Relaxed structures: In0.3125Ga0.6875Sb/In0.1875Al0.8125Sb on GaSb(001)

Each layer is strained to the substrate's lattice, and an alloy is one quasirandom cell.

A superlattice of the two layers (Al20Ga15In13Sb48), relaxed in r2SCAN:
96
Lattice="8.6394 0 0 0 8.6394 0 0 0 38.1493" pbc="T T T"
In 0.033 4.337 0.798
Ga 4.285 4.338 0.844
In 0.041 8.62 0.788
In 4.283 8.626 0.791
Sb 6.402 4.398 2.392
Sb 2.233 4.317 2.514
Sb 6.483 8.549 2.46
Sb 2.161 0.005 2.588
In 6.476 2.172 4.05
Ga 6.465 6.455 4.019
Ga 2.18 2.178 4.09
Ga 2.173 6.462 4.074
Sb 4.345 6.474 5.588
Sb 8.613 6.461 5.569
Sb 0.081 2.165 5.688
Sb 4.252 2.156 5.703
Ga 8.632 4.35 7.161
Ga 4.328 4.35 7.159
Ga 4.328 8.598 7.159
Ga 8.632 8.597 7.161
Sb 2.162 4.408 8.644
Sb 6.477 4.32 8.706
Sb 2.172 8.537 8.66
Sb 6.465 8.638 8.724
In 2.176 2.163 10.276
Ga 6.454 2.174 10.266
Ga 2.181 6.461 10.251
Ga 6.461 6.467 10.256
Sb 0.015 6.478 11.729
Sb 4.307 6.415 11.811
Sb 4.409 2.242 11.933
Sb 8.54 2.152 11.853
In 0.009 4.36 13.518
Ga 4.321 4.372 13.482
In 0.009 8.59 13.529
In 4.318 8.607 13.535
Sb 6.377 4.439 15.108
Sb 2.269 4.325 15.155
Sb 6.486 8.525 15.247
Sb 2.162 0.006 15.291
Ga 2.197 2.204 16.758
In 6.453 2.204 16.754
Ga 2.191 6.445 16.753
Ga 6.447 6.437 16.805
Sb 0.096 2.271 18.336
Sb 0.013 6.369 18.264
Sb 4.233 2.165 18.424
Sb 4.305 6.471 18.355
Al 4.298 4.335 19.933
In 0.024 8.621 19.913
Al 4.296 8.622 19.918
Al 0.027 4.34 19.968
Sb 6.386 0.002 21.532
Sb 2.183 4.343 21.53
Sb 6.461 4.323 21.478
Sb 2.255 8.624 21.584
Al 2.209 2.175 23.076
Al 6.431 2.174 23.058
Al 2.209 6.471 23.115
Al 6.43 6.47 23.06
Sb 8.635 2.162 24.518
Sb 8.626 6.482 24.532
Sb 4.325 2.169 24.699
Sb 4.334 6.474 24.713
Al 4.324 0.005 26.265
In 8.634 0.006 26.265
Al 4.324 4.318 26.263
In 8.634 4.318 26.266
Sb 2.244 0.002 27.91
Sb 6.394 0.003 27.916
Sb 2.253 4.321 27.9
Sb 6.385 4.32 27.906
Al 2.201 2.167 29.447
Al 6.438 2.167 29.447
Al 2.2 6.475 29.449
Al 6.438 6.475 29.449
Sb 8.637 2.227 30.928
Sb 8.638 6.416 30.934
Sb 4.322 2.157 31.049
Sb 4.32 6.485 31.056
Al 4.324 0.005 32.604
In 8.632 0.005 32.618
Al 4.324 4.317 32.588
Al 8.632 4.317 32.55
Sb 2.151 4.308 34.107
Sb 6.485 4.318 34.133
Sb 2.261 0.012 34.242
Sb 6.375 0.003 34.266
Al 2.191 2.204 35.737
Al 2.191 6.438 35.691
Al 6.442 6.438 35.746
Al 6.444 2.203 35.753
Sb 0.006 2.164 37.221
Sb 0.022 6.473 37.182
Sb 4.309 2.276 37.345
Sb 4.288 6.368 37.31
